Relaxed structures from a DFT study of an O vacancy in amorphous Ga-Zn oxide (Ga:Zn = 2:1)

They can include metastable forms and reference structures, such as a clean host or a free molecule. Learned potentials proposed many of the starting structures, and made any amorphous part.

A periodic cell (Ga48O95Zn24, charge +2), relaxed in HSE06:
167
Lattice="12.7882 0 0 0 12.7882 0 0 0 12.7882" pbc="T T T"
O 12.437 1.628 0.065
Ga 5.871 3.449 0.101
O 8.889 6.506 0.135
Ga 2.239 7.699 0.224
O 8.478 10.21 0.215
Ga 10.396 10.398 0.248
O 7.265 2.266 0.372
O 5.958 5.292 0.404
O 0.778 6.564 0.534
Zn 7.086 6.947 0.73
O 11.158 12.058 0.723
O 3.644 0.675 0.841
Zn 4.916 9.066 0.805
Ga 0.086 0.066 1.013
Ga 11.899 3.211 1.05
Zn 1.872 4.796 1.13
O 3.942 7.378 1.156
O 10.917 9.04 1.328
O 1.526 9.078 1.277
O 7.936 12.743 1.301
Ga 4.276 11.82 1.438
Zn 12.578 8.127 1.648
O 5.729 10.674 1.603
Zn 9.829 0.319 1.749
Ga 9.538 5.808 1.667
Ga 7.515 10.955 1.658
O 0.753 3.454 1.848
O 10.795 4.526 1.764
O 10.528 2.07 1.924
O 5.324 3.023 1.893
Ga 6.936 1.429 2.042
Ga 4.035 1.748 2.292
O 8.216 4.647 2.316
O 7.463 7.794 2.429
Zn 6.323 4.611 2.518
Zn 9.341 8.725 2.607
O 5.435 0.479 2.685
Ga 9.464 3.324 2.752
O 2.513 5.663 2.758
O 0.429 12.735 2.801
Ga 3.932 6.796 2.947
Zn 2.379 9.53 2.942
O 3.181 11.423 2.872
O 9.974 6.91 3.041
O 8.374 10.337 3.142
O 8.001 2.147 3.376
O 5.449 5.962 3.474
O 0.185 7.421 3.503
O 10.246 12.36 3.496
O 2.845 2.094 3.605
O 3.835 8.524 3.633
Zn 0.968 3.082 3.701
Ga 1.801 12.04 3.888
Ga 11.828 0.238 4.033
Ga 6.852 7.121 3.978
Ga 1.369 6.111 4.111
Ga 11.294 7.33 4.205
O 1.109 10.336 4.17
O 12.334 1.93 4.42
O 10.756 9.12 4.376
Zn 5.66 12.36 4.409
Ga 8.989 11.407 4.492
O 9.836 3.667 4.606
O 0.395 4.716 4.761
O 7.588 12.586 4.773
Ga 12.275 10.09 4.925
Ga 8.244 1.469 5.097
O 7.736 6.004 5.154
Ga 4.61 9.01 5.224
O 2.734 6.521 5.295
O 5.29 10.728 5.331
Ga 3.231 1.663 5.382
Ga 9.332 5.258 5.409
O 6.061 7.938 5.423
O 2.014 0.203 5.462
Ga 11.089 2.618 5.514
O 12.112 11.883 5.514
O 4.945 1.048 5.587
O 10.951 6.192 5.604
O 9.949 1.162 5.825
Zn 3.356 4.889 6.127
O 9.66 10.993 6.169
O 2.721 3.113 6.32
Ga 12.407 5.183 6.439
O 12.211 9.007 6.401
Zn 10.193 9.109 6.508
O 7.465 2.299 6.596
Zn 6.427 6.39 6.665
O 3.643 8.95 6.813
Ga 10.675 12.485 6.826
O 11.723 3.498 6.941
Ga 1.023 0.013 7.077
Ga 5.988 1.245 7.095
Zn 2.396 7.287 7.082
Ga 5.671 10.991 7.097
O 9.081 4.88 7.223
O 4.935 5.233 7.208
O 1.277 5.541 7.332
O 12.179 0.836 7.369
O 6.7 12.405 7.602
O 9.29 7.922 7.701
O 1.229 11.067 7.731
O 4.027 11.577 7.833
Ga 8.389 3.328 7.926
Ga 0.11 9.589 7.946
O 6.286 9.62 8.134
Ga 2.864 10.131 8.057
O 2.106 0.993 8.23
Zn 2.181 2.948 8.193
O 11.679 5.947 8.181
Ga 9.893 6.231 8.273
O 1.534 8.577 8.44
O 4.905 1.635 8.518
Ga 11.777 2.321 8.496
O 6.724 7.108 8.505
Zn 4.985 8.251 8.538
O 9.807 2.35 8.658
Ga 7.874 8.649 8.732
O 10.197 12.336 8.664
Ga 3.679 0.297 8.849
O 3.492 7.008 8.814
Ga 0.466 5.359 8.967
Ga 4.378 5.384 8.952
O 11.497 9.545 9.048
O 0.384 3.502 9.238
O 7.144 3.725 9.154
O 8.487 10.372 9.319
O 3.188 4.066 9.418
Zn 7.101 11.736 9.428
Ga 9.294 0.89 9.636
Ga 10.218 10.734 9.638
Zn 7.162 5.592 9.738
O 3.605 9.582 9.745
Zn 6.095 2.316 9.92
O 9.139 5.79 9.9
O 7.441 0.832 10.091
Ga 2.325 7.921 10.091
O 11.951 1.508 10.2
O 1.028 6.3 10.386
O 5.349 5.585 10.525
O 8.353 8.264 10.646
O 3.707 12.462 10.572
Zn 12.119 8.89 10.849
Ga 4.379 10.774 10.954
O 6.23 10.78 10.971
Ga 0.249 2.687 11.108
Ga 3.328 3.534 11.165
O 9.566 0.285 11.335
O 2.024 2.278 11.347
Ga 9.5 6.939 11.276
O 10.97 10.462 11.318
O 11.314 7.185 11.43
O 1.194 8.882 11.36
O 4.993 2.761 11.464
O 3.35 7.437 11.577
Zn 11.399 0.349 11.663
Ga 7.356 9.444 11.655
Ga 12.662 5.975 11.811
Zn 2.611 0.548 11.962
Zn 7.913 0.813 12.098
O 12.359 4.163 12.063
Ga 4.558 6.132 12.158
O 6.184 8.249 12.419
O 3.248 4.768 12.524
Zn 1.708 10.365 12.507
O 1.147 12.143 12.532
O 3.733 10.564 12.722

A periodic cell (Ga48O95Zn24, charge +2), relaxed in r2SCAN:
167
Lattice="12.7882 0 0 0 12.7882 0 0 0 12.7882" pbc="T T T"
O 12.282 1.778 0.135
Ga 5.774 3.467 0.18
O 8.989 6.393 0.197
Ga 2.29 7.8 0.242
O 8.57 10.222 0.166
Ga 10.486 10.383 0.218
O 6.021 5.314 0.434
O 7.179 2.268 0.481
O 0.851 6.604 0.563
O 11.25 12.014 0.735
Ga 0.112 0.17 0.844
Zn 9.921 0.663 0.814
Zn 7.179 6.912 0.791
O 3.604 0.663 0.873
Zn 4.971 9.097 0.878
Ga 12.163 3.441 0.977
Zn 2.066 4.88 1.168
O 3.978 7.439 1.198
O 7.966 12.742 1.216
O 10.977 9.019 1.281
O 1.556 9.169 1.31
Ga 4.311 11.832 1.513
O 10.636 4.087 1.73
Ga 9.602 5.642 1.736
Zn 12.631 8.142 1.676
O 5.814 10.696 1.654
Ga 7.629 10.955 1.653
O 5.116 3.165 1.932
O 0.889 3.597 1.932
Ga 6.996 1.319 2.108
Ga 4.004 1.759 2.322
O 10.309 1.492 2.483
O 8.264 4.609 2.504
O 7.611 7.76 2.491
Zn 9.432 8.632 2.536
O 0.465 0.241 2.606
Zn 6.344 4.566 2.595
O 5.429 0.488 2.705
O 2.614 5.684 2.816
Ga 9.415 3.137 2.926
O 10.262 6.864 2.904
O 3.172 11.506 2.936
Ga 3.979 6.879 2.996
Zn 2.304 9.644 3.06
O 8.628 10.351 3.054
Ga 11.574 0.514 3.457
O 7.811 2.209 3.5
O 5.513 6.02 3.457
O 0.225 7.428 3.492
O 2.772 1.912 3.654
O 3.811 8.614 3.665
Zn 0.999 3.05 3.785
Ga 1.723 12.274 3.802
Ga 6.918 7.114 4.034
O 0.903 10.611 3.994
Ga 1.401 6.119 4.107
O 10.967 11.723 4.096
Ga 11.377 7.289 4.303
O 12.361 1.857 4.443
Zn 5.706 12.342 4.425
Ga 9.161 11.346 4.511
O 7.714 12.54 4.579
O 9.842 3.486 4.745
O 10.733 8.991 4.713
O 0.424 4.709 4.751
Ga 12.229 10.183 4.985
Ga 8.241 1.414 5.162
O 7.792 5.988 5.215
O 2.685 6.62 5.331
Ga 4.618 9.022 5.268
O 5.4 10.71 5.349
O 1.927 0.183 5.528
Ga 3.196 1.615 5.473
Ga 9.343 5.124 5.477
O 6.059 7.908 5.464
O 4.942 1.002 5.632
O 10.95 6.086 5.618
Ga 11.164 2.394 5.669
O 9.931 0.999 5.869
O 0.232 8.792 6.157
O 2.702 3.136 6.318
Zn 3.197 5.023 6.307
O 9.437 10.945 6.318
Ga 12.428 5.13 6.441
Zn 9.922 9.082 6.506
O 12.138 11.266 6.556
O 7.484 2.253 6.662
Zn 6.4 6.313 6.681
Zn 1.922 7.667 6.795
O 3.62 9.001 6.833
O 11.716 3.486 6.985
Ga 10.641 12.354 6.959
Ga 5.983 1.224 7.145
Ga 5.73 10.972 7.128
O 4.918 5.173 7.241
Ga 0.953 12.731 7.158
O 12.135 0.908 7.322
O 9.081 4.823 7.297
O 1.303 5.495 7.327
O 6.775 12.396 7.616
Ga 0.136 9.772 7.721
O 9.295 7.86 7.773
O 4.113 11.574 7.88
Ga 8.418 3.263 8.002
O 6.296 9.554 8.145
O 1.365 11.177 8.096
O 2.102 1.018 8.241
Zn 2.215 2.947 8.194
O 11.717 5.935 8.202
Ga 2.907 10.143 8.173
Ga 9.929 6.169 8.325
Zn 4.956 8.2 8.432
Ga 11.813 2.315 8.538
O 6.732 7.022 8.524
O 1.506 8.653 8.523
O 4.918 1.621 8.575
O 9.863 2.348 8.773
O 3.52 7.015 8.842
Ga 7.841 8.553 8.782
Ga 3.659 0.281 8.86
O 11.527 9.479 8.899
O 10.206 12.344 8.851
Ga 0.515 5.355 8.979
Ga 4.376 5.404 8.988
O 0.35 3.493 9.328
O 7.192 3.651 9.253
O 8.479 10.29 9.343
O 3.161 4.073 9.446
Zn 7.153 11.715 9.431
Ga 10.226 10.6 9.528
Zn 7.189 5.537 9.785
O 3.674 9.582 9.82
Ga 9.403 0.953 9.867
Zn 6.081 2.298 9.983
O 9.174 5.735 9.958
Ga 2.393 7.933 10.075
O 7.516 0.775 10.18
O 12.029 1.365 10.216
O 1.095 6.329 10.375
O 5.382 5.534 10.56
Zn 12.271 8.871 10.632
O 3.765 12.481 10.602
O 8.374 8.198 10.699
Ga 4.428 10.784 11.005
O 6.289 10.798 11.017
Ga 0.207 2.65 11.149
Ga 3.318 3.543 11.189
O 11.081 10.623 11.229
Ga 9.557 6.894 11.326
Zn 11.655 12.585 11.27
O 11.368 7.261 11.391
O 1.241 8.899 11.405
O 1.99 2.312 11.473
O 4.965 2.709 11.515
O 3.401 7.464 11.605
O 9.707 0.601 11.654
Ga 7.394 9.426 11.675
Ga 12.753 6.09 11.807
Zn 2.685 0.577 11.948
Zn 7.698 0.781 12.111
O 12.425 4.266 12.059
Ga 4.636 6.185 12.175
O 1.029 12.207 12.254
O 3.342 4.791 12.537
O 6.253 8.242 12.514
Zn 1.716 10.436 12.522
O 3.754 10.606 12.778

A periodic cell (Ga48O95Zn24, charge +2), relaxed in HSE06:
167
Lattice="12.7882 0 0 0 12.7882 0 0 0 12.7882" pbc="T T T"
O 12.292 1.778 0.134
Ga 5.772 3.467 0.188
O 8.982 6.381 0.191
Ga 2.287 7.796 0.243
O 8.573 10.23 0.17
Ga 10.485 10.39 0.211
O 6.004 5.312 0.423
O 7.169 2.263 0.488
O 0.847 6.605 0.552
O 11.254 12.025 0.709
Zn 9.913 0.656 0.827
Zn 7.169 6.907 0.786
Ga 0.116 0.177 0.853
O 3.632 0.666 0.876
Zn 4.971 9.106 0.856
Ga 12.152 3.442 0.964
Zn 2.053 4.889 1.177
O 3.969 7.457 1.2
O 7.97 12.744 1.219
O 10.98 9.033 1.272
O 1.557 9.163 1.308
Ga 4.313 11.832 1.514
O 10.623 4.083 1.714
Ga 9.59 5.636 1.732
Zn 12.63 8.144 1.678
O 5.817 10.707 1.651
Ga 7.629 10.96 1.654
O 5.119 3.163 1.936
O 0.868 3.605 1.926
Ga 7 1.315 2.112
Ga 4.017 1.754 2.33
O 10.319 1.5 2.483
O 8.262 4.601 2.506
O 7.62 7.74 2.494
Zn 9.427 8.631 2.514
O 0.456 0.232 2.615
Zn 6.339 4.552 2.622
O 5.439 0.49 2.714
O 2.608 5.705 2.818
Ga 9.418 3.137 2.925
O 10.27 6.864 2.878
O 3.158 11.513 2.923
Ga 3.979 6.889 2.986
Zn 2.307 9.647 3.056
O 8.623 10.352 3.053
O 5.51 6.029 3.446
Ga 11.57 0.517 3.464
O 7.823 2.199 3.5
O 0.215 7.421 3.496
O 2.786 1.931 3.65
O 3.801 8.608 3.685
Zn 0.988 3.054 3.774
Ga 1.713 12.262 3.806
Ga 6.919 7.107 4.032
O 0.901 10.605 4.001
Ga 1.399 6.127 4.112
O 10.958 11.732 4.096
Ga 11.364 7.275 4.289
O 12.354 1.859 4.444
Zn 5.717 12.342 4.44
Ga 9.164 11.347 4.506
O 7.722 12.542 4.582
O 9.839 3.487 4.743
O 10.75 8.978 4.724
O 0.431 4.714 4.753
Ga 12.24 10.165 5.002
Ga 8.248 1.411 5.163
O 7.789 5.977 5.209
O 2.671 6.618 5.342
Ga 4.622 9.018 5.274
O 5.395 10.706 5.358
O 1.927 0.192 5.52
Ga 3.201 1.62 5.462
Ga 9.338 5.119 5.481
O 6.064 7.907 5.455
O 4.94 1.002 5.636
O 10.947 6.071 5.602
Ga 11.158 2.399 5.663
O 9.936 1.002 5.871
O 0.249 8.8 6.173
O 2.719 3.131 6.319
Zn 3.197 5.02 6.303
O 9.44 10.948 6.309
Ga 12.426 5.119 6.437
Zn 9.912 9.084 6.501
O 12.131 11.256 6.558
O 7.488 2.242 6.663
Zn 6.396 6.317 6.681
Zn 1.929 7.681 6.8
O 3.636 9.003 6.844
O 11.719 3.474 6.98
Ga 10.645 12.352 6.954
Ga 5.984 1.216 7.142
Ga 5.723 10.962 7.133
O 4.91 5.183 7.247
Ga 0.967 12.741 7.159
O 12.142 0.896 7.33
O 9.078 4.818 7.297
O 1.288 5.481 7.33
O 6.764 12.388 7.61
Ga 0.144 9.783 7.728
O 9.296 7.859 7.775
O 4.115 11.567 7.892
Ga 8.419 3.258 7.999
O 1.376 11.18 8.075
O 2.115 1.016 8.241
Zn 2.221 2.946 8.19
O 11.704 5.92 8.194
O 6.307 9.559 8.154
Ga 2.91 10.139 8.181
Ga 9.922 6.168 8.324
Ga 11.81 2.307 8.537
O 6.733 7.029 8.525
Zn 4.961 8.208 8.458
O 1.517 8.67 8.534
O 4.927 1.608 8.573
O 9.861 2.346 8.769
Ga 7.847 8.553 8.787
O 10.199 12.346 8.847
Ga 3.666 0.278 8.861
O 3.516 7.019 8.851
O 11.541 9.493 8.906
Ga 0.499 5.347 8.973
Ga 4.36 5.408 8.987
O 7.199 3.648 9.248
O 0.341 3.489 9.325
O 8.496 10.284 9.344
Zn 7.169 11.707 9.421
O 3.164 4.068 9.451
Ga 10.236 10.609 9.527
Zn 7.183 5.534 9.774
O 3.682 9.585 9.827
Ga 9.4 0.957 9.862
Zn 6.08 2.3 9.977
O 9.17 5.745 9.956
Ga 2.392 7.932 10.081
O 7.523 0.772 10.174
O 12.022 1.371 10.22
O 1.072 6.332 10.362
O 5.372 5.536 10.549
Zn 12.27 8.861 10.634
O 3.77 12.482 10.6
O 8.377 8.205 10.703
Ga 4.438 10.792 11.001
O 6.295 10.795 11.012
Ga 0.209 2.65 11.143
Ga 3.318 3.535 11.189
O 11.073 10.633 11.227
Ga 9.551 6.893 11.328
Zn 11.626 12.608 11.296
O 11.36 7.254 11.396
O 1.245 8.895 11.408
O 1.991 2.308 11.463
O 4.972 2.725 11.516
O 3.393 7.448 11.61
O 9.699 0.634 11.655
Ga 7.402 9.433 11.677
Ga 12.748 6.087 11.802
Zn 2.692 0.575 11.956
Zn 7.699 0.796 12.107
O 12.425 4.264 12.052
Ga 4.618 6.159 12.161
O 1.053 12.209 12.291
O 3.329 4.78 12.537
O 6.27 8.259 12.52
Zn 1.725 10.432 12.524
O 3.765 10.611 12.772

A periodic cell (Ga48O95Zn24, charge +2), relaxed in r2SCAN:
167
Lattice="12.7882 0 0 0 12.7882 0 0 0 12.7882" pbc="T T T"
O 12.227 1.799 0.194
Ga 5.704 3.456 0.187
O 8.973 6.367 0.194
Ga 2.272 7.812 0.231
O 8.549 10.199 0.172
Ga 10.46 10.365 0.231
O 5.982 5.305 0.427
O 7.103 2.247 0.5
O 0.85 6.614 0.585
O 11.23 12.006 0.712
Ga 0.083 0.175 0.846
O 3.614 0.64 0.833
Zn 9.916 0.675 0.819
Zn 7.157 6.894 0.776
Zn 4.957 9.096 0.828
Ga 12.17 3.461 1.058
Zn 2.077 4.875 1.201
O 3.958 7.452 1.188
O 7.959 12.725 1.224
O 10.96 9.012 1.303
O 1.541 9.178 1.31
Ga 4.299 11.813 1.494
O 5.798 10.677 1.644
Ga 9.576 5.634 1.749
Zn 12.623 8.148 1.69
Ga 7.612 10.938 1.654
O 10.632 4.093 1.802
O 5.007 3.2 1.93
O 0.911 3.591 1.996
Ga 6.997 1.288 2.122
Ga 3.986 1.726 2.289
O 10.268 1.476 2.511
O 8.231 4.596 2.499
O 7.58 7.745 2.48
Zn 9.402 8.622 2.543
O 0.429 0.249 2.604
Zn 6.309 4.544 2.591
O 5.419 0.476 2.692
Ga 9.387 3.133 2.948
O 2.607 5.695 2.86
O 10.216 6.859 2.925
O 3.163 11.496 2.917
Ga 3.976 6.891 2.969
Zn 2.28 9.662 3.068
O 8.6 10.338 3.066
Ga 11.553 0.511 3.472
O 7.767 2.219 3.507
O 5.489 6.01 3.458
O 0.193 7.417 3.503
O 2.729 1.726 3.611
O 3.751 8.587 3.709
Zn 1.015 3.012 3.846
Ga 1.738 12.328 3.781
Ga 6.907 7.091 4.029
O 0.893 10.658 3.987
Ga 1.356 6.106 4.12
O 10.949 11.707 4.09
Ga 11.345 7.277 4.314
Zn 5.721 12.333 4.408
O 12.344 1.837 4.48
Ga 9.142 11.343 4.516
O 7.715 12.554 4.561
O 10.732 8.988 4.724
O 9.795 3.445 4.778
O 0.394 4.683 4.762
Ga 12.208 10.229 4.968
Ga 8.23 1.43 5.164
O 7.778 5.972 5.218
Ga 4.63 9.038 5.261
O 5.415 10.714 5.346
Ga 3.232 1.554 5.44
O 2.536 6.609 5.44
Ga 9.33 5.105 5.491
O 6.045 7.897 5.456
O 1.928 0.164 5.55
O 4.977 0.976 5.622
O 10.943 6.051 5.616
Ga 11.141 2.357 5.711
O 9.906 0.968 5.878
O 2.77 3.14 6.134
O 0.237 8.87 6.155
Zn 3.218 5.032 6.291
O 9.408 10.938 6.323
Ga 12.43 5.053 6.463
Zn 9.914 9.082 6.503
O 12.106 11.289 6.565
O 7.483 2.263 6.673
Zn 6.394 6.311 6.687
Zn 1.923 7.883 6.703
O 3.613 9.072 6.822
O 11.627 3.469 7.03
Ga 10.602 12.346 6.984
Ga 5.703 10.989 7.134
Ga 0.939 0.002 7.171
Ga 5.991 1.225 7.15
O 4.907 5.178 7.25
O 9.073 4.833 7.316
O 12.099 0.921 7.354
O 1.31 5.019 7.435
O 6.774 12.394 7.621
Ga 0.112 9.839 7.73
O 9.29 7.867 7.775
O 4.089 11.632 7.873
Zn 2.168 3.094 8.014
Ga 8.409 3.272 8.022
O 11.77 5.998 8.143
O 6.27 9.561 8.14
O 1.343 11.243 8.13
O 2.084 1.14 8.197
Ga 2.89 10.204 8.188
Ga 9.961 6.182 8.309
Zn 4.932 8.212 8.448
O 6.717 7.031 8.521
O 1.497 8.702 8.507
O 4.918 1.65 8.56
Ga 11.759 2.299 8.602
Ga 3.618 0.358 8.84
O 9.822 2.33 8.808
O 3.492 7.022 8.831
Ga 7.824 8.551 8.777
O 11.509 9.486 8.898
O 10.161 12.327 8.868
Ga 0.468 5.303 9.033
Ga 4.335 5.401 8.992
O 7.182 3.664 9.269
O 3.128 4.054 9.434
O 8.442 10.28 9.373
Zn 7.126 11.721 9.439
O 0.135 3.515 9.489
Ga 10.192 10.582 9.538
Zn 7.186 5.55 9.772
O 3.667 9.601 9.807
Ga 9.362 0.936 9.895
O 9.196 5.738 9.938
Zn 6.051 2.323 9.991
Ga 2.368 7.941 10.06
O 7.472 0.779 10.193
O 11.989 1.304 10.268
O 1.062 6.338 10.381
O 5.366 5.543 10.543
Zn 12.25 8.857 10.632
O 3.719 12.504 10.57
O 8.363 8.18 10.697
Ga 4.406 10.816 10.987
O 6.267 10.806 11.025
Ga 0.12 2.634 11.22
Ga 3.25 3.532 11.179
O 11.047 10.583 11.237
Ga 9.549 6.88 11.328
Zn 11.624 12.525 11.283
O 11.357 7.258 11.408
O 1.226 8.907 11.396
O 1.923 2.319 11.519
O 4.91 2.713 11.508
O 3.383 7.472 11.592
O 9.652 0.579 11.678
Ga 7.381 9.421 11.659
Ga 12.742 6.087 11.839
Zn 2.649 0.584 11.933
Zn 7.653 0.771 12.126
O 12.405 4.284 12.152
Ga 4.609 6.176 12.15
O 1.005 12.209 12.263
O 3.3 4.798 12.521
O 6.242 8.228 12.49
Zn 1.695 10.441 12.525
O 3.738 10.604 12.756

A periodic cell (Ga48O95Zn24, charge +2), relaxed in HSE06:
167
Lattice="12.7882 0 0 0 12.7882 0 0 0 12.7882" pbc="T T T"
O 12.238 1.801 0.192
Ga 5.709 3.456 0.19
O 8.965 6.356 0.189
Ga 2.267 7.81 0.232
O 8.551 10.214 0.173
Ga 10.46 10.372 0.226
O 5.965 5.305 0.419
O 7.101 2.246 0.501
O 0.846 6.615 0.571
O 11.233 12.016 0.694
O 3.637 0.644 0.835
Zn 9.905 0.663 0.832
Zn 7.148 6.893 0.769
Zn 4.956 9.106 0.811
Ga 0.085 0.183 0.856
Ga 12.152 3.464 1.042
Zn 2.058 4.889 1.206
O 3.945 7.473 1.195
O 7.958 12.73 1.228
O 10.961 9.026 1.295
O 1.539 9.173 1.309
Ga 4.299 11.815 1.495
O 5.799 10.689 1.642
Ga 9.56 5.629 1.746
Zn 12.62 8.148 1.693
Ga 7.611 10.945 1.655
O 10.613 4.088 1.784
O 5.025 3.188 1.931
O 0.884 3.605 1.986
Ga 6.995 1.29 2.121
Ga 3.998 1.722 2.295
O 10.278 1.482 2.512
O 8.226 4.59 2.505
O 7.592 7.725 2.484
Zn 9.401 8.622 2.526
O 0.421 0.241 2.615
Zn 6.301 4.537 2.612
O 5.425 0.478 2.7
Ga 9.388 3.132 2.948
O 2.602 5.711 2.862
O 10.228 6.857 2.9
O 3.147 11.505 2.906
Ga 3.972 6.901 2.964
Zn 2.282 9.664 3.064
O 8.596 10.34 3.064
O 5.485 6.021 3.448
Ga 11.548 0.511 3.478
O 7.779 2.207 3.504
O 0.183 7.405 3.505
O 2.741 1.757 3.606
O 3.74 8.582 3.73
Zn 0.996 3.013 3.825
Ga 1.724 12.311 3.788
Ga 6.908 7.084 4.028
O 0.888 10.649 3.995
Ga 1.354 6.108 4.125
O 10.943 11.71 4.092
Ga 11.334 7.262 4.303
Zn 5.733 12.334 4.421
O 12.335 1.837 4.48
Ga 9.143 11.342 4.513
O 7.722 12.555 4.566
O 10.746 8.973 4.733
O 9.789 3.443 4.776
O 0.403 4.683 4.767
Ga 12.212 10.216 4.982
Ga 8.235 1.427 5.165
O 7.778 5.966 5.216
Ga 4.636 9.036 5.267
Ga 3.236 1.561 5.425
O 6.051 7.897 5.446
O 5.41 10.711 5.354
O 1.925 0.179 5.538
Ga 9.326 5.098 5.495
O 2.52 6.604 5.45
O 4.973 0.973 5.625
O 10.941 6.033 5.599
Ga 11.133 2.358 5.705
O 9.909 0.967 5.88
O 2.808 3.138 6.145
O 0.25 8.879 6.169
Zn 3.228 5.031 6.281
O 9.409 10.938 6.315
Ga 12.428 5.036 6.461
Zn 9.903 9.082 6.497
O 12.096 11.277 6.567
O 7.486 2.252 6.673
Zn 6.395 6.322 6.689
Zn 1.935 7.903 6.701
O 3.628 9.076 6.832
O 11.625 3.454 7.026
Ga 10.604 12.342 6.982
Ga 5.991 1.216 7.146
Ga 5.697 10.98 7.139
Ga 0.951 0.013 7.171
O 9.072 4.827 7.316
O 4.904 5.196 7.257
O 12.105 0.91 7.361
O 1.299 4.996 7.439
O 6.763 12.387 7.615
Ga 0.119 9.849 7.736
O 9.293 7.865 7.778
O 4.091 11.624 7.885
Zn 2.186 3.093 8.011
Ga 8.41 3.266 8.019
O 11.761 5.983 8.131
O 6.282 9.566 8.148
O 1.352 11.247 8.108
O 2.096 1.137 8.194
Ga 2.893 10.201 8.198
Ga 9.957 6.179 8.307
O 6.72 7.04 8.526
Zn 4.938 8.223 8.478
O 1.509 8.721 8.519
O 4.927 1.636 8.558
Ga 11.754 2.29 8.602
Ga 3.624 0.352 8.84
O 9.819 2.325 8.805
O 3.492 7.029 8.842
Ga 7.833 8.551 8.784
O 11.525 9.5 8.907
O 10.155 12.328 8.864
Ga 0.453 5.291 9.027
Ga 4.323 5.407 8.992
O 7.189 3.661 9.265
O 3.134 4.053 9.44
O 8.459 10.274 9.375
Zn 7.141 11.713 9.428
O 0.114 3.512 9.492
Ga 10.204 10.589 9.538
Zn 7.183 5.547 9.763
O 3.675 9.605 9.815
Ga 9.362 0.937 9.893
O 9.196 5.75 9.936
Zn 6.052 2.322 9.984
Ga 2.367 7.94 10.066
O 7.481 0.774 10.188
O 11.984 1.305 10.271
O 1.037 6.341 10.365
O 5.359 5.547 10.534
Zn 12.252 8.849 10.635
O 3.72 12.504 10.568
O 8.365 8.187 10.704
Ga 4.416 10.825 10.985
O 6.272 10.805 11.02
Ga 0.121 2.631 11.214
Ga 3.251 3.525 11.179
O 11.043 10.591 11.238
Ga 9.544 6.881 11.33
Zn 11.601 12.544 11.307
O 11.35 7.254 11.413
O 1.232 8.902 11.401
O 1.923 2.315 11.506
O 4.918 2.728 11.508
O 3.376 7.455 11.599
O 9.648 0.606 11.679
Ga 7.388 9.431 11.662
Ga 12.737 6.085 11.831
Zn 2.653 0.583 11.941
Zn 7.656 0.783 12.121
O 12.402 4.284 12.144
Ga 4.591 6.149 12.137
O 1.022 12.212 12.297
O 3.288 4.786 12.522
O 6.258 8.248 12.499
Zn 1.702 10.439 12.528
O 3.746 10.612 12.751
